Relaxed point defects in HgIn2P4S12 (P2)

Each is one defect in a periodic cell, named by the atoms that it adds and removes. Nearby atoms may have rearranged, and its site needn't be the most stable one. Unless it was free, the lattice is the bulk crystal's, which may come from another functional.

One interstitial Hg atom (Hg4In6P12S36, charge +4), relaxed in r2SCAN+rVV10:
58
Lattice="8.1387 0 -6.5361 0 10.6426 0 10.2749 0 6.6469" pbc="T T T"
Hg 8.097 7.202 -6.381
P 8.157 0.128 -5.42
S 6.241 0.178 -4.872
S 9.135 1.865 -4.894
S 9.244 5.336 -4.879
S 6.038 3.813 -4.804
S 9.229 9.147 -4.802
S 8.513 3.934 -1.912
S 4.997 5.313 -1.749
S 8.43 7.293 -1.659
S 5.134 9.106 -1.696
S 2.075 0.127 -1.584
S 8.112 0.171 -1.615
S 14.262 0.16 -1.599
S 11.337 1.831 -1.581
S 5.292 1.86 -1.575
S 2.055 3.722 -1.631
S 14.371 3.794 -1.588
S 11.339 5.518 -1.563
S 14.537 7.225 -1.624
S 11.276 9.165 -1.618
P 6.197 0.085 -1.065
P 3.1 5.419 -1.119
P 9.353 5.569 -1.102
P 12.334 0.184 -1.03
P 15.338 5.452 -1.017
Hg 6.171 6.976 -0.124
Hg 7.058 3.176 -0.025
In 3.083 8.89 -0.009
In 15.413 9.206 0.041
In 3.187 2.02 0.062
In 12.406 3.48 0.123
In 18.189 3.57 0.091
Hg 12.321 7.293 0.102
In 9.227 9.198 0.092
P 3.071 5.398 1.118
P 9.326 5.441 1.141
P 6.146 0.055 1.176
P 12.263 0.147 1.205
P 15.352 5.466 1.23
S 4.144 0.064 1.647
S 7.348 5.269 1.625
S 4.113 3.78 1.722
S 10.291 3.793 1.702
S 3.998 7.111 1.712
S 7.071 8.966 1.687
S 13.323 9.078 1.727
S 10.34 0.131 1.777
S 13.311 1.73 1.843
S 13.392 5.357 1.782
S 10.078 7.222 1.779
S 16.175 7.244 1.822
S 7.126 1.622 1.945
S 9.363 1.791 4.904
S 9.389 9.105 4.949
S 9.164 5.391 4.972
S 12.381 7.104 4.953
P 10.336 0.167 5.531

One interstitial Hg atom (Hg4In6P12S36, charge -2), loosely relaxed in r2SCAN+rVV10:
58
Lattice="8.1387 0 -6.5361 0 10.6426 0 10.2749 0 6.6469" pbc="T T T"
Hg 8.099 7.059 -6.469
P 8.159 0.004 -5.47
S 9.182 1.636 -4.925
S 6.337 3.579 -4.853
S 9.221 5.195 -4.896
S 9.237 9 -4.905
S 6.235 10.603 -4.908
S 6.003 7.036 -4.748
S 11.724 1.528 -2.12
S 10.816 5.169 -2.064
S 8.143 0.085 -1.66
S 5.144 1.684 -1.683
S 7.876 3.84 -1.682
S 2.168 7.064 -1.695
S 11.394 8.836 -1.662
S 5.226 8.999 -1.702
S 2.173 3.631 -1.597
S 14.394 10.458 -1.622
S 5.035 5.364 -1.492
S 14.582 7.012 -1.513
S 8.165 7.102 -1.524
S 14.35 3.632 -1.433
P 12.422 10.557 -1.233
P 6.186 0.061 -1.134
P 3.058 5.345 -1.061
P 9.117 5.331 -1.076
P 15.339 5.258 -0.844
Hg 9.732 2.243 -0.079
In 3.1 9.049 -0.141
In 9.34 8.965 -0.116
In 6.014 3.433 0.07
In 12.175 3.662 0.14
In 15.317 8.898 0.16
Hg 12.238 6.519 0.283
Hg 6.147 7.085 0.39
P 12.33 0.014 1.03
P 6.118 0.044 1.1
P 3.04 5.347 1.166
P 9.21 5.406 1.324
P 15.476 5.192 1.414
S 13.245 1.688 1.618
S 4.178 10.614 1.587
S 10.377 10.586 1.617
S 7.057 1.718 1.711
S 3.827 7.139 1.746
S 13.266 8.979 1.727
S 7.243 9.101 1.696
S 4.051 3.715 1.755
S 7.223 5.154 1.809
S 9.814 7.274 1.819
S 10.289 4.11 2.348
S 13.747 4.905 2.312
S 12.244 0.02 4.88
S 9.333 1.633 4.891
S 9.298 8.95 4.95
S 9.155 5.21 5.072
P 10.32 10.63 5.473
In 10.319 3.347 6.562

One interstitial Hg atom (Hg4In6P12S36, charge -4), loosely relaxed in r2SCAN+rVV10:
58
Lattice="8.1387 0 -6.5361 0 10.6426 0 10.2749 0 6.6469" pbc="T T T"
Hg 8.168 7.035 -6.394
P 8.146 10.64 -5.461
S 9.129 1.638 -4.873
S 6.206 3.622 -4.866
S 9.227 8.998 -4.916
S 6.226 10.587 -4.93
S 9.241 5.091 -4.845
S 6.014 7.061 -4.815
S 11.786 1.782 -1.96
S 4.826 5.181 -1.891
S 11.244 9.211 -1.913
S 5.252 1.745 -1.729
S 7.927 3.969 -1.732
S 11.062 4.969 -1.716
S 8.603 7.148 -1.696
S 5.224 8.966 -1.737
S 2.039 3.552 -1.579
S 14.526 7.001 -1.568
S 8.122 10.593 -1.606
S 14.382 10.55 -1.63
S 14.421 3.638 -1.477
P 12.408 0.032 -1.241
P 6.155 0.051 -1.159
P 2.998 5.268 -1.17
P 9.215 5.347 -0.971
P 15.406 5.293 -0.971
In 3.194 8.924 -0.169
In 15.345 8.91 0.037
In 12.191 3.484 0.064
In 6.11 3.715 0.059
In 9.347 8.829 0.052
Hg 9.511 2.138 0.265
Hg 11.852 7.161 0.389
Hg 6.316 6.627 0.473
P 6.014 0.023 1.053
P 12.378 0.025 1.073
P 3.029 5.34 1.092
P 15.465 5.272 1.243
P 9.239 5.33 1.49
S 4.055 10.635 1.497
S 6.851 1.721 1.682
S 13.209 1.756 1.665
S 4.078 3.727 1.654
S 7.102 9.109 1.684
S 13.565 5.2 1.782
S 3.675 7.125 1.755
S 13.535 9.179 1.824
S 10.489 10.373 1.758
S 7.636 4.408 2.232
S 10.852 4.366 2.177
S 9.262 7.21 2.178
S 9.304 1.626 4.902
S 12.345 7.015 4.92
S 9.316 8.96 4.933
S 12.245 10.64 4.926
S 9.242 5.226 5.046
P 10.321 10.638 5.488
In 10.261 3.327 6.61

One interstitial Hg atom (Hg4In6P12S36, charge +3, atomic moments summing to 0.7 μB), relaxed in r2SCAN+rVV10:
58
Lattice="8.1387 0 -6.5361 0 10.6426 0 10.2749 0 6.6469" pbc="T T T"
Hg 8.058 7.214 -6.401
P 8.158 0.129 -5.428
S 6.245 0.195 -4.87
S 9.153 1.849 -4.895
S 9.243 5.329 -4.882
S 6.032 3.819 -4.828
S 9.213 9.13 -4.826
S 8.475 3.921 -1.891
S 5 5.275 -1.736
S 2.117 7.094 -1.698
S 8.43 7.275 -1.657
S 5.14 9.082 -1.682
S 2.068 0.124 -1.597
S 8.098 0.157 -1.603
S 14.252 0.17 -1.6
S 5.276 1.845 -1.563
S 11.331 1.843 -1.612
S 2.049 3.717 -1.631
S 14.388 3.818 -1.612
S 11.326 5.491 -1.591
S 14.542 7.252 -1.617
S 11.266 9.171 -1.617
P 6.176 0.077 -1.058
P 3.108 5.407 -1.119
P 9.353 5.551 -1.096
P 12.32 0.194 -1.042
P 15.339 5.472 -1.023
Hg 6.19 6.906 -0.103
In 3.21 2.007 0.045
In 3.091 8.871 -0.026
Hg 7.224 3.083 0.059
In 12.39 3.512 0.072
In 18.21 3.591 0.11
Hg 12.336 7.303 0.093
In 9.228 9.187 0.099
In 15.385 9.229 0.057
P 3.068 5.381 1.118
P 6.139 0.024 1.188
P 12.255 0.178 1.194
P 9.332 5.457 1.156
P 15.347 5.479 1.221
S 4.131 0.028 1.641
S 4.115 3.766 1.714
S 10.313 3.811 1.707
S 7.376 5.299 1.688
S 3.982 7.096 1.718
S 7.063 8.934 1.683
S 13.321 9.135 1.749
S 10.327 0.163 1.762
S 13.287 1.783 1.803
S 13.39 5.374 1.757
S 10.119 7.237 1.763
S 16.172 7.258 1.821
S 7.077 1.593 2.013
S 9.37 1.819 4.918
S 9.362 9.142 4.931
S 9.175 5.414 4.978
P 10.333 0.179 5.524

One interstitial In atom (Hg3In7P12S36, charge +1), loosely relaxed in r2SCAN+rVV10:
58
Lattice="8.1387 0 -6.5361 0 10.6426 0 10.2749 0 6.6469" pbc="T T T"
In 8.143 3.398 -6.528
Hg 8.097 7.12 -6.335
P 8.106 0.06 -5.453
S 6.163 0.012 -4.93
S 9.179 9.046 -4.863
S 9.095 1.686 -4.835
S 6.208 3.773 -4.792
S 9.266 5.22 -4.774
S 4.924 1.429 -1.693
S 4.921 5.25 -1.678
S 8.431 6.965 -1.726
S 2.109 7.095 -1.66
S 11.241 9.169 -1.738
S 14.196 0.219 -1.625
S 11.287 1.898 -1.631
S 2.047 3.664 -1.629
S 14.588 3.702 -1.561
S 14.606 7.14 -1.634
S 5.201 8.814 -1.625
S 8.068 10.559 -1.625
S 7.771 3.466 -1.48
P 9.5 5.223 -1.27
S 11.605 5.818 -1.19
P 12.263 0.132 -1.12
P 2.982 5.343 -1.088
P 6.07 10.569 -1.087
P 15.453 5.423 -0.986
In 9.074 1.885 -0.088
In 5.749 3.302 -0.064
In 15.384 9.11 -0.063
In 12.516 3.678 -0.047
In 9.243 8.736 -0.045
In 3.055 9.028 -0.049
Hg 6.213 6.909 0.076
Hg 12.339 7.265 0.681
P 9.18 5.248 0.975
P 12.216 0.185 1.11
P 6.104 10.557 1.149
P 3.054 5.362 1.153
P 15.446 5.373 1.265
S 10.222 0.005 1.583
S 10.254 3.613 1.607
S 7.258 5.101 1.634
S 7.039 1.652 1.68
S 13.132 1.826 1.736
S 3.924 7.116 1.696
S 7.207 8.957 1.727
S 4.189 10.605 1.701
S 4.027 3.697 1.751
S 9.884 6.971 1.845
S 16.136 7.214 1.831
S 13.325 9.233 1.802
S 13.524 5.161 1.906
S 9.304 1.713 4.943
S 9.304 9.044 4.888
S 12.253 0.078 4.973
S 9.29 5.33 5.06
P 10.31 0.067 5.492

One interstitial In atom (Hg3In7P12S36, charge +3), relaxed in r2SCAN+rVV10:
58
Lattice="8.1387 0 -6.5361 0 10.6426 0 10.2749 0 6.6469" pbc="T T T"
Hg 8.145 7.148 -6.528
P 8.122 0.072 -5.417
S 6.08 3.69 -4.865
S 9.204 5.273 -4.86
S 6.189 0.057 -4.85
S 9.125 1.71 -4.846
S 9.171 9.04 -4.844
S 5.217 1.656 -1.719
S 14.44 3.687 -1.652
S 8.291 6.931 -1.671
S 2.231 7.112 -1.704
S 5.178 8.971 -1.677
S 14.211 0.038 -1.59
S 11.318 1.688 -1.57
S 8.166 3.567 -1.595
S 11.173 5.141 -1.621
S 5.011 5.258 -1.623
S 14.545 7.116 -1.633
S 11.249 8.955 -1.631
S 8.162 10.567 -1.573
P 6.148 0.004 -1.097
P 9.232 5.24 -1.062
P 3.017 5.333 -1.101
P 15.399 5.35 -1.039
P 12.308 10.602 -1.03
In 5.839 3.425 0.038
Hg 12.419 7.053 -0.028
In 9.21 8.716 0.045
In 3.022 9.086 -0.027
In 9.211 1.779 0.053
In 12.573 3.428 0.052
In 15.395 9.087 0.13
Hg 6.006 7.044 0.157
P 3.02 5.35 1.14
P 6.116 10.604 1.136
P 12.274 0.009 1.202
P 9.184 5.238 1.162
P 15.403 5.335 1.202
S 4.212 0.036 1.695
S 7.097 1.699 1.667
S 10.255 3.571 1.699
S 7.244 5.136 1.723
S 13.407 5.259 1.722
S 3.869 7.122 1.733
S 7.185 8.966 1.74
S 10.26 10.568 1.673
S 13.198 1.668 1.817
S 3.984 3.693 1.76
S 10.12 6.932 1.771
S 16.186 7.116 1.807
S 13.251 8.984 1.795
S 12.233 0.058 4.95
S 9.291 1.7 4.943
S 12.342 3.684 4.969
S 9.217 5.274 4.965
S 9.256 9.031 4.961
P 10.301 0.069 5.522
In 10.275 3.391 6.637

One interstitial In atom (Hg3In7P12S36, charge -1), relaxed in r2SCAN+rVV10:
58
Lattice="8.1387 0 -6.5361 0 10.6426 0 10.2749 0 6.6469" pbc="T T T"
P 8.126 0.063 -5.426
S 6.198 0.055 -4.879
S 9.166 1.681 -4.855
S 6.237 3.644 -4.911
S 9.19 5.278 -4.875
S 9.157 9.03 -4.859
S 6.057 7.113 -4.815
S 10.759 4.772 -2
S 7.667 3.932 -1.77
S 5.093 1.616 -1.665
S 11.68 1.827 -1.739
S 2.126 7.124 -1.68
S 14.751 7.148 -1.655
S 11.302 9.12 -1.677
S 8.024 10.498 -1.686
S 2.105 3.691 -1.627
S 8.322 7.131 -1.602
S 5.098 8.938 -1.616
S 14.362 10.616 -1.582
S 14.382 3.759 -1.527
S 4.961 5.346 -1.54
P 12.424 0.08 -1.089
P 9.047 5.273 -1.146
P 2.994 5.39 -1.061
P 6.098 10.626 -1.08
P 15.425 5.377 -0.964
In 9.3 2.004 -0.183
Hg 12.232 6.734 -0.131
In 0.051 3.381 -0.024
In 9.35 8.915 0.028
In 3.023 9.066 -0.01
In 5.885 3.408 0.056
In 12.418 3.86 0.135
In 15.325 9.005 0.156
Hg 6.142 7.076 0.26
P 6.071 0.002 1.163
P 12.339 0.106 1.153
P 3.006 5.372 1.168
P 9.188 5.358 1.175
P 15.487 5.312 1.31
S 13.2 1.815 1.732
S 3.972 3.698 1.736
S 7.206 9.053 1.744
S 4.152 10.617 1.711
S 10.369 10.622 1.698
S 6.964 1.708 1.75
S 7.241 5.097 1.75
S 3.856 7.117 1.776
S 13.288 9.065 1.759
S 10.392 3.901 1.882
S 9.842 7.136 1.854
S 13.698 5.135 2.154
S 9.34 1.703 4.928
S 9.278 9.044 4.947
S 12.254 0.063 4.971
S 9.23 5.191 4.983
P 10.319 0.057 5.513
Hg 10.228 7.106 6.603

One interstitial In atom (Hg3In7P12S36, charge -3), relaxed in r2SCAN+rVV10:
58
Lattice="8.1387 0 -6.5361 0 10.6426 0 10.2749 0 6.6469" pbc="T T T"
Hg 8.137 7.071 -6.5
P 8.109 0.001 -5.415
S 6.177 3.603 -4.907
S 9.168 5.153 -4.875
S 9.173 8.995 -4.866
S 6.18 10.624 -4.871
S 9.115 1.632 -4.827
S 6.034 7.072 -4.817
S 10.797 4.582 -1.999
S 7.705 4.001 -1.752
S 4.787 5.223 -1.818
S 8.672 7.169 -1.804
S 11.627 1.773 -1.707
S 14.702 7.089 -1.664
S 5.149 8.989 -1.657
S 11.192 9.175 -1.722
S 5.153 1.734 -1.609
S 14.465 3.703 -1.57
S 8.035 10.586 -1.618
S 14.329 10.553 -1.594
P 2.936 5.31 -1.15
P 6.073 0.05 -1.065
P 12.388 0.017 -1.092
P 9.137 5.318 -1.136
P 15.463 5.356 -1.003
Hg 12.031 6.768 -0.231
In 3.127 8.961 -0.063
In 9.221 2.063 0.02
In 0.014 3.322 0
In 12.455 3.692 -0.016
In 5.987 3.746 0.105
In 9.22 8.887 0.059
In 15.29 8.949 0.148
Hg 6.351 6.733 0.383
P 12.344 0.041 1.149
P 2.97 5.362 1.107
P 6.034 0.022 1.168
P 15.48 5.287 1.249
P 9.296 5.309 1.266
S 13.272 1.722 1.691
S 3.991 3.717 1.663
S 4.094 10.574 1.677
S 10.384 10.588 1.716
S 6.838 1.765 1.761
S 10.734 3.993 1.849
S 3.696 7.107 1.78
S 13.275 8.994 1.758
S 7.196 9.145 1.793
S 13.615 5.175 1.883
S 9.7 7.165 1.951
S 7.651 4.552 2.133
S 12.344 7.08 4.931
S 12.231 0.022 4.987
S 9.278 1.641 4.961
S 12.262 3.607 5.024
S 9.274 5.19 5.009
S 9.256 9 4.969
P 10.3 0.011 5.528

One interstitial In atom (Hg3In7P12S36, charge +2, atomic moments summing to 0.7 μB), relaxed in r2SCAN+rVV10:
58
Lattice="8.1387 0 -6.5361 0 10.6426 0 10.2749 0 6.6469" pbc="T T T"
Hg 8.137 7.111 -6.52
P 8.123 0.055 -5.418
S 6.192 0.049 -4.858
S 6.077 3.666 -4.879
S 9.16 9.017 -4.85
S 9.135 1.688 -4.846
S 9.211 5.234 -4.85
S 5.167 1.627 -1.703
S 2.073 3.655 -1.659
S 14.409 3.694 -1.65
S 8.304 7.002 -1.652
S 2.189 7.08 -1.694
S 11.246 9.01 -1.655
S 14.256 0.013 -1.598
S 11.426 1.72 -1.634
S 8.105 3.673 -1.646
S 11.145 5.151 -1.633
S 4.999 5.266 -1.616
S 14.553 7.107 -1.634
S 5.142 8.938 -1.645
S 8.091 10.523 -1.638
P 3.013 5.317 -1.091
P 9.2 5.282 -1.065
P 6.123 10.623 -1.09
P 12.343 10.632 -1.054
P 15.393 5.337 -1.04
Hg 12.373 7.055 -0.085
In 5.876 3.415 0.014
In 9.209 8.809 0.047
In 3.017 9.063 -0.031
In 9.214 1.802 0.051
In 12.538 3.434 0.076
In 15.4 9.071 0.122
Hg 6.047 7.049 0.216
P 3.028 5.328 1.148
P 9.219 5.283 1.168
P 15.403 5.321 1.198
P 6.079 10.624 1.153
P 12.298 10.636 1.189
S 6.996 1.713 1.728
S 4.016 3.684 1.75
S 7.278 5.153 1.741
S 13.421 5.264 1.73
S 10.124 7.006 1.743
S 3.856 7.1 1.746
S 10.33 10.52 1.737
S 4.168 10.635 1.701
S 13.241 1.651 1.797
S 10.314 3.675 1.753
S 16.215 7.089 1.803
S 7.182 9.007 1.76
S 13.292 8.961 1.753
S 9.286 1.689 4.949
S 12.229 0.05 4.956
S 9.21 5.253 4.958
S 9.267 9.015 4.958
P 10.3 0.055 5.519
In 10.278 3.372 6.642

One interstitial P atom (Hg3In6P13S36, charge +1), loosely relaxed in r2SCAN+rVV10:
58
Lattice="8.1387 0 -6.5361 0 10.6426 0 10.2749 0 6.6469" pbc="T T T"
In 8.147 3.359 -6.516
Hg 8.078 7.083 -6.381
P 8.112 0.022 -5.431
S 6.175 10.629 -4.911
S 9.125 1.645 -4.837
S 6.197 3.719 -4.786
S 9.277 5.214 -4.788
S 9.155 8.994 -4.826
S 11.361 1.864 -1.701
S 4.965 5.198 -1.687
S 2.164 7.048 -1.671
S 5.134 8.814 -1.652
S 11.233 9.169 -1.68
S 14.223 0.175 -1.607
S 4.898 1.441 -1.646
S 7.848 3.097 -1.572
S 2.068 3.619 -1.624
S 14.544 3.658 -1.564
S 14.589 7.083 -1.613
S 8.526 7.222 -1.645
S 8.027 10.499 -1.585
P 9.545 5.442 -1.321
S 11.612 5.755 -1.294
P 12.277 0.134 -1.1
P 3.009 5.294 -1.089
P 6.02 10.544 -1.075
P 15.432 5.357 -0.981
P 8.756 1.787 -0.355
In 5.763 3.328 -0.071
In 12.45 3.539 -0.023
Hg 6.251 7.002 -0.013
In 3.025 8.98 0.026
In 15.363 9.078 -0.046
In 9.333 8.852 0.161
Hg 12.281 7.193 0.67
P 9.212 5.245 0.904
P 12.23 0.12 1.149
P 6.084 10.532 1.147
P 3.074 5.337 1.151
P 15.434 5.323 1.264
S 7.122 1.636 1.528
S 10.163 3.553 1.464
S 7.234 5.111 1.463
S 3.957 7.088 1.695
S 4.191 10.641 1.738
S 13.178 1.755 1.765
S 4.04 3.679 1.77
S 16.147 7.146 1.844
S 7.161 8.949 1.786
S 13.376 9.134 1.754
S 10.325 10.553 1.789
S 13.495 5.116 1.871
S 9.9 6.914 1.902
S 9.33 1.669 4.944
S 9.302 8.994 4.921
S 12.265 10.64 5
S 9.275 5.263 5.057
P 10.322 0.021 5.512

One interstitial P atom (Hg3In6P13S36, charge +3), loosely relaxed in r2SCAN+rVV10:
58
Lattice="8.1387 0 -6.5361 0 10.6426 0 10.2749 0 6.6469" pbc="T T T"
Hg 8.094 7.232 -6.271
P 8.207 0.109 -5.406
S 6.275 0.042 -4.874
S 9.152 1.798 -4.843
S 6.035 3.701 -4.805
S 9.179 5.353 -4.82
S 9.32 9.139 -4.792
S 5.334 1.507 -2.042
S 2.226 7.02 -1.759
S 11.371 1.717 -1.651
S 14.579 3.697 -1.704
S 8.444 7.01 -1.683
S 8.193 10.511 -1.736
S 14.267 0.099 -1.6
S 4.997 4.95 -1.55
S 14.598 7.134 -1.626
S 5.225 8.813 -1.593
S 11.323 9.005 -1.606
S 2.105 3.585 -1.488
S 11.277 5.266 -1.49
S 8.284 3.613 -1.397
P 6.256 10.552 -1.222
P 3.088 5.351 -1.068
P 12.342 0.05 -1.039
P 9.33 5.349 -0.963
P 15.449 5.382 -1.028
In 4.074 2.484 -0.137
In 12.641 3.345 -0.111
Hg 6.168 6.807 -0.072
In 3.074 8.979 -0.069
Hg 12.437 7.196 0.107
In 9.265 8.971 0.084
In 15.416 9.138 0.055
P 8.881 2.251 0.231
In 18.246 3.407 0.157
P 6.269 0.157 0.992
P 12.284 0.063 1.206
P 15.358 5.346 1.217
P 9.083 5.433 1.249
P 3 5.469 1.186
S 6.954 2.102 1.373
S 4.293 0.334 1.488
S 9.965 3.56 1.635
S 13.354 5.211 1.662
S 3.95 7.202 1.695
S 13.196 1.751 1.8
S 7.18 5.364 1.781
S 10.128 7.047 1.84
S 13.386 9.078 1.785
S 7.189 9.21 1.776
S 10.358 10.552 1.803
S 4.006 3.884 1.934
S 16.093 7.128 1.869
S 9.346 1.669 4.928
S 12.329 0.051 4.971
S 9.399 8.982 5.018
S 9.298 5.334 5.059
P 10.382 0.067 5.54

One interstitial P atom (Hg3In6P13S36, charge +5), loosely relaxed in r2SCAN+rVV10:
58
Lattice="8.1387 0 -6.5361 0 10.6426 0 10.2749 0 6.6469" pbc="T T T"
Hg 8.121 7.17 -6.283
P 8.262 0.082 -5.389
S 9.262 1.812 -4.904
S 9.346 5.317 -4.856
S 6.358 0.129 -4.791
S 9.361 9.093 -4.797
S 4.894 4.965 -1.953
S 14.557 3.737 -1.764
S 5.152 9.043 -1.757
S 8.181 0.025 -1.67
S 14.678 7.188 -1.734
S 14.274 0.047 -1.604
S 2.09 0.056 -1.636
S 11.344 1.658 -1.636
S 5.365 1.796 -1.623
S 11.178 5.14 -1.553
S 8.398 6.978 -1.527
S 11.299 8.956 -1.541
P 6.238 0.045 -1.189
P 3.056 5.291 -1.241
S 8.163 3.503 -1.059
P 15.447 5.421 -1.094
P 12.353 0.038 -1.018
P 9.346 5.327 -0.823
Hg 5.998 6.751 -0.597
In 12.686 3.273 -0.161
In 3.293 1.946 -0.073
Hg 12.582 7.237 -0.077
In 3.085 8.802 -0.118
In 18.241 3.495 0.139
In 9.269 9.154 0.097
In 15.45 9.217 0.144
P 8.018 3.235 1.003
P 3.132 5.312 1.002
P 6.187 10.549 1.031
P 15.349 5.386 1.145
P 12.311 0.085 1.23
P 9.329 5.489 1.411
S 13.311 5.307 1.517
S 4.203 7.012 1.468
S 4.261 0.004 1.628
S 4.181 3.71 1.609
S 7.21 8.999 1.725
S 10.369 0.038 1.816
S 13.261 1.772 1.789
S 16.262 3.714 1.77
S 7.288 5.062 1.783
S 16.134 7.148 1.821
S 13.388 9.096 1.816
S 9.963 3.505 1.859
S 6.945 1.792 1.965
S 10.154 7.119 2.039
S 12.422 7.016 4.845
S 9.328 1.691 4.983
S 12.239 3.605 4.976
S 9.295 5.358 5.024
S 9.41 9.025 5.042
P 10.371 0.097 5.565

One interstitial P atom (Hg3In6P13S36, charge -1), loosely relaxed in r2SCAN+rVV10:
58
Lattice="8.1387 0 -6.5361 0 10.6426 0 10.2749 0 6.6469" pbc="T T T"
Hg 8.175 7.038 -6.285
P 8.173 0.084 -5.449
S 6.243 0.082 -4.91
S 9.178 1.72 -4.891
S 6.216 3.718 -4.78
S 6.068 7.146 -4.801
S 9.249 9.089 -4.85
S 9.359 5.213 -4.713
S 11.437 1.493 -1.863
S 8.087 0.223 -1.663
S 5.109 1.75 -1.682
S 8.065 3.869 -1.667
S 5.18 9.057 -1.698
S 4.966 5.329 -1.638
S 11.096 5.301 -1.595
S 2.11 7.072 -1.601
S 8.272 7.136 -1.558
S 11.356 8.845 -1.628
S 14.327 10.538 -1.647
S 2.094 3.641 -1.486
S 14.432 3.655 -1.44
S 14.424 7.037 -1.397
P 6.142 0.128 -1.121
P 12.393 10.538 -1.134
P 3.038 5.338 -1.02
P 9.182 5.376 -0.951
P 15.338 5.322 -0.756
In 12.28 3.226 -0.112
In 3.07 9.096 -0.106
In 9.235 9.185 -0.15
In 6.12 3.462 -0.01
In 18.351 3.42 0.139
In 15.458 9.012 0.111
Hg 6.16 7.151 0.205
Hg 12.274 6.988 0.365
S 10.008 2.788 0.905
P 6.071 0.111 1.117
P 12.347 10.594 1.123
P 3.136 5.367 1.208
P 9.164 5.606 1.316
P 15.335 5.342 1.458
S 4.141 0.006 1.627
S 13.389 1.579 1.619
S 6.99 1.772 1.74
S 3.937 7.186 1.703
S 7.222 9.158 1.663
S 10.447 10.469 1.734
S 4.206 3.777 1.769
S 7.229 5.241 1.818
S 9.851 7.45 1.757
S 13.417 8.959 1.767
S 12.367 4.911 1.926
P 10.405 4.165 2.376
S 12.245 0.075 4.903
S 9.314 1.698 4.93
S 9.336 8.999 4.955
S 9.122 5.324 5.101
P 10.318 0.056 5.492

One interstitial P atom (Hg3In6P13S36, charge -3), relaxed in r2SCAN+rVV10:
58
Lattice="8.1387 0 -6.5361 0 10.6426 0 10.2749 0 6.6469" pbc="T T T"
P 8.059 0.09 -5.612
Hg 8.14 7.143 -5.564
S 8.906 1.796 -4.945
S 9.216 5.032 -4.893
S 6.169 10.579 -4.895
S 9.262 9.276 -4.745
S 5.236 1.742 -1.878
S 8.474 6.872 -1.908
S 8.185 3.491 -1.755
S 11.171 4.953 -1.773
S 14.127 10.365 -1.802
S 11.347 1.615 -1.682
S 14.375 3.596 -1.656
S 2.141 3.705 -1.688
S 14.492 6.995 -1.663
S 5.004 9.084 -1.743
S 1.981 0.263 -1.58
S 2.135 7.092 -1.624
S 5.048 5.405 -1.534
S 10.991 9.024 -1.487
S 8.017 10.484 -1.409
P 9.187 5.131 -1.245
P 6.019 0.071 -1.055
P 15.349 5.234 -1.054
P 3.071 5.389 -1.084
P 12.25 10.572 -1.096
Hg 12.164 7.012 -0.412
In 6.079 3.425 -0.123
In 3.043 9.128 -0.079
In 12.339 3.335 -0.004
In 15.325 9.034 0.058
In 8.448 8.577 0.262
Hg 6.089 7.417 0.768
P 9.276 5.125 0.995
P 12.472 0.095 1.114
P 3.053 5.325 1.142
P 5.948 0.01 1.164
P 15.281 5.255 1.186
S 13.617 1.679 1.513
S 10.199 6.876 1.499
S 3.943 0.183 1.564
S 6.887 1.776 1.592
S 10.3 3.512 1.596
S 13.305 5.214 1.625
S 10.522 0.371 1.661
S 4.1 3.74 1.696
S 7.409 4.998 1.7
S 13.258 8.986 1.711
S 16.365 3.696 1.753
S 3.671 7.14 1.835
S 15.927 7.054 1.898
S 8.228 9.423 2.69
P 10.22 9.496 3.182
S 9.064 1.561 4.877
S 9.162 5.236 4.967
P 10.246 10.544 5.179
S 9.419 8.471 5.513
In 10.188 3.305 6.375

One interstitial P atom (Hg3In6P13S36, charge +2, atomic moments summing to 0.6 μB), loosely relaxed in r2SCAN+rVV10:
58
Lattice="8.1387 0 -6.5361 0 10.6426 0 10.2749 0 6.6469" pbc="T T T"
Hg 8.108 7.115 -6.393
P 8.128 0.066 -5.424
S 6.2 0.029 -4.863
S 9.135 1.704 -4.864
S 6.137 3.684 -4.826
S 9.245 5.233 -4.812
S 9.193 9.051 -4.827
S 5.032 1.559 -1.669
S 2.182 7.086 -1.672
S 8.379 7.167 -1.651
S 5.177 8.908 -1.66
S 14.216 0.105 -1.596
S 11.317 1.728 -1.642
S 2.08 3.663 -1.647
S 14.466 3.662 -1.615
S 5.001 5.267 -1.644
S 11.332 5.361 -1.565
S 14.534 7.093 -1.595
S 11.264 9.017 -1.63
S 8.103 10.601 -1.561
S 8.096 3.196 -1.495
P 9.319 5.405 -1.228
P 3.019 5.329 -1.088
P 6.088 10.618 -1.077
P 12.294 0.024 -1.048
P 15.396 5.334 -1.008
P 8.936 1.819 -0.165
In 5.816 3.399 -0.033
In 12.474 3.417 0.014
In 3.031 9.059 -0.016
In 15.395 9.103 0.05
In 9.296 8.84 0.138
Hg 6.111 7.068 0.158
Hg 12.391 7.1 0.188
P 9.181 5.254 0.996
P 6.116 10.59 1.145
P 12.259 0.024 1.195
P 15.401 5.299 1.231
P 3.054 5.353 1.153
S 10.122 3.516 1.491
S 7.148 1.696 1.567
S 7.229 5.145 1.586
S 4.223 0.038 1.732
S 3.897 7.128 1.722
S 13.206 1.68 1.787
S 4.034 3.704 1.768
S 13.426 5.172 1.781
S 10.062 6.901 1.806
S 16.156 7.103 1.824
S 7.189 8.99 1.793
S 13.343 9.013 1.751
S 10.334 10.499 1.8
S 9.301 1.674 4.932
S 12.248 0.043 4.97
S 9.223 5.277 4.999
S 9.294 8.991 4.961
P 10.31 0.043 5.516
In 10.265 3.383 6.626
